Relaxed point defects in Be2TeSe (R3m)

Each is one defect in a periodic cell, named by the atoms that it adds and removes. Nearby atoms may have rearranged, and its site needn't be the most stable one. Unless it was free, the lattice is the bulk crystal's, which may come from another functional.

One interstitial H atom (Be24HSe12Te12, charge +1), loosely relaxed in r2SCAN:
49
Lattice="-7.67 2.2141 -6.2556 -1.9175 -7.7495 -6.2556 -9.5875 1.1071 6.2556" pbc="T T T"
Se -9.619 -5.5 -10.271
Be -9.62 -3.287 -9.587
Te -3.877 -6.612 -7.154
Te -13.451 -3.289 -7.178
H -16.354 -4.853 -7.092
Te -9.607 -3.28 -7.149
Te -5.779 -3.302 -7.149
Te -7.669 0.045 -7.136
Be -11.523 -4.387 -6.269
Be -7.698 -4.398 -6.262
Be -9.592 -1.069 -6.25
Be -1.995 -7.72 -6.226
Be -15.248 -4.396 -6.178
Be -3.868 -4.407 -6.242
Be -5.787 -1.107 -6.232
Se -15.378 -4.404 -4.01
Se -11.547 -4.389 -4.048
Se -7.696 -4.394 -4.038
Se -3.862 -4.402 -4.026
Se -17.275 -1.065 -3.996
Se -13.439 -1.092 -4.039
Se -9.604 -1.077 -4.027
Se -5.772 -1.086 -4.019
Se -11.527 2.238 -4.037
Be -9.618 -5.475 -3.426
Be -5.781 -5.511 -3.375
Be -11.51 -2.177 -3.368
Be -13.422 1.125 -3.396
Be -13.438 -5.512 -3.34
Be -15.353 -2.171 -3.335
Be -7.692 -2.181 -3.348
Be -3.856 -2.195 -3.333
Be -9.61 1.133 -3.346
Be -5.796 1.123 -3.337
Te -9.711 -5.436 -0.936
Te -11.522 -2.203 -0.895
Te -7.665 -2.161 -0.891
Te -3.843 -2.19 -0.893
Te -13.419 1.047 -0.911
Te -9.583 1.145 -0.893
Te -5.769 1.142 -0.896
Be -5.758 -3.29 -0.005
Be -3.865 0.022 -0.005
Be -7.664 0.051 0.013
Be -9.542 -3.201 0.076
Be -11.426 0.022 0.06
Se -7.676 0.041 2.246
Se -11.511 0.02 2.253
Be -9.586 -1.063 2.937

One interstitial H atom (Be24HSe12Te12, charge -1), loosely relaxed in r2SCAN:
49
Lattice="-7.67 2.2141 -6.2556 -1.9175 -7.7495 -6.2556 -9.5875 1.1071 6.2556" pbc="T T T"
Se -9.601 -5.546 -10.333
Be -9.591 -3.392 -9.653
Te -3.829 -6.602 -7.203
Te -13.415 -3.287 -7.18
Te -9.587 -3.292 -7.163
Te -5.754 -3.271 -7.177
Te -7.69 0.027 -7.142
Be -15.335 -4.388 -6.29
Be -11.497 -4.391 -6.276
Be -7.66 -4.394 -6.282
Be -9.591 -1.07 -6.187
Se -3.832 -4.51 -4.085
Se -15.35 -4.393 -4.067
Se -11.497 -4.381 -4.055
Se -7.647 -4.356 -4.059
Se -17.272 -1.187 -4.094
Se -13.438 -1.063 -4.052
Se -5.822 -1.045 -4.054
Se -11.483 2.253 -4.063
Se -9.622 -1.085 -3.995
Be -13.419 -5.46 -3.389
Be -9.519 -5.523 -3.41
Be -5.763 -5.503 -3.376
Be -15.338 -2.188 -3.375
Be -11.528 -2.177 -3.369
Be -7.65 -2.119 -3.375
Be -9.586 1.14 -3.372
Be -5.781 1.086 -3.405
Be -13.431 1.213 -3.401
Be -3.12 -2.571 -3.143
H -1.942 -3.205 -2.694
Te -9.585 -5.501 -0.946
Te -11.509 -2.181 -0.918
Te -7.666 -2.159 -0.91
Te -3.837 -2.184 -0.859
Te -13.433 1.15 -0.939
Te -9.571 1.153 -0.929
Te -5.736 1.152 -0.949
Be -11.504 0.055 -0.081
Be -11.501 -6.606 -0.049
Be -13.427 -3.288 -0.039
Be -9.576 -3.293 -0.048
Be -5.766 -3.288 -0.021
Be -15.352 0.052 0.016
Be -7.628 0.063 0.009
Be -3.826 0.051 -0.036
Se -11.506 0.15 2.11
Se -7.579 0.095 2.184
Be -10.343 -1.474 3.114

One interstitial H atom (Be24HSe12Te12, atomic moments summing to 0.6 μB), loosely relaxed in r2SCAN:
49
Lattice="-7.67 2.2141 -6.2556 -1.9175 -7.7495 -6.2556 -9.5875 1.1071 6.2556" pbc="T T T"
Se -9.582 -5.49 -10.312
Be -9.597 -3.28 -9.624
Te -3.861 -6.606 -7.167
Te -13.503 -3.327 -7.161
Te -9.611 -3.277 -7.181
Te -5.78 -3.298 -7.167
Te -7.668 0.047 -7.173
Be -11.54 -4.378 -6.291
Be -7.694 -4.39 -6.279
Be -9.583 -1.064 -6.278
Be -15.501 -4.47 -6.195
Se -11.515 -4.379 -4.063
Se -7.671 -4.386 -4.054
Se -13.42 -1.073 -4.069
Se -5.747 -1.063 -4.061
Se -11.511 2.252 -4.06
Se -15.299 -4.358 -3.971
Se -3.846 -4.386 -4.044
Se -17.263 -1.058 -4.039
Se -9.585 -1.059 -4.049
Be -9.589 -5.476 -3.405
Be -5.761 -5.501 -3.354
Be -11.498 -2.167 -3.368
Be -7.664 -2.168 -3.375
Be -3.841 -2.172 -3.361
Be -13.412 1.141 -3.403
Be -9.584 1.158 -3.373
Be -5.728 1.162 -3.378
Be -13.401 -5.492 -3.349
Be -15.327 -2.148 -3.35
Te -9.641 -5.433 -0.963
Te -13.393 1.083 -0.956
Te -11.51 -2.182 -0.909
Te -7.676 -2.169 -0.925
Te -3.844 -2.192 -0.915
Te -9.585 1.151 -0.922
Te -5.761 1.15 -0.915
Be -11.52 -6.582 -0.03
Be -13.438 -3.284 -0.014
Be -9.578 -3.254 -0.004
Be -5.769 -3.313 -0.041
Be -15.333 0.025 -0.034
Be -11.474 0.034 -0.008
Be -7.665 0.047 -0.028
Be -3.852 0.031 -0.03
H -14.881 2.51 0.406
Se -11.503 0.036 2.212
Se -7.663 0.048 2.198
Be -9.578 -1.058 2.894
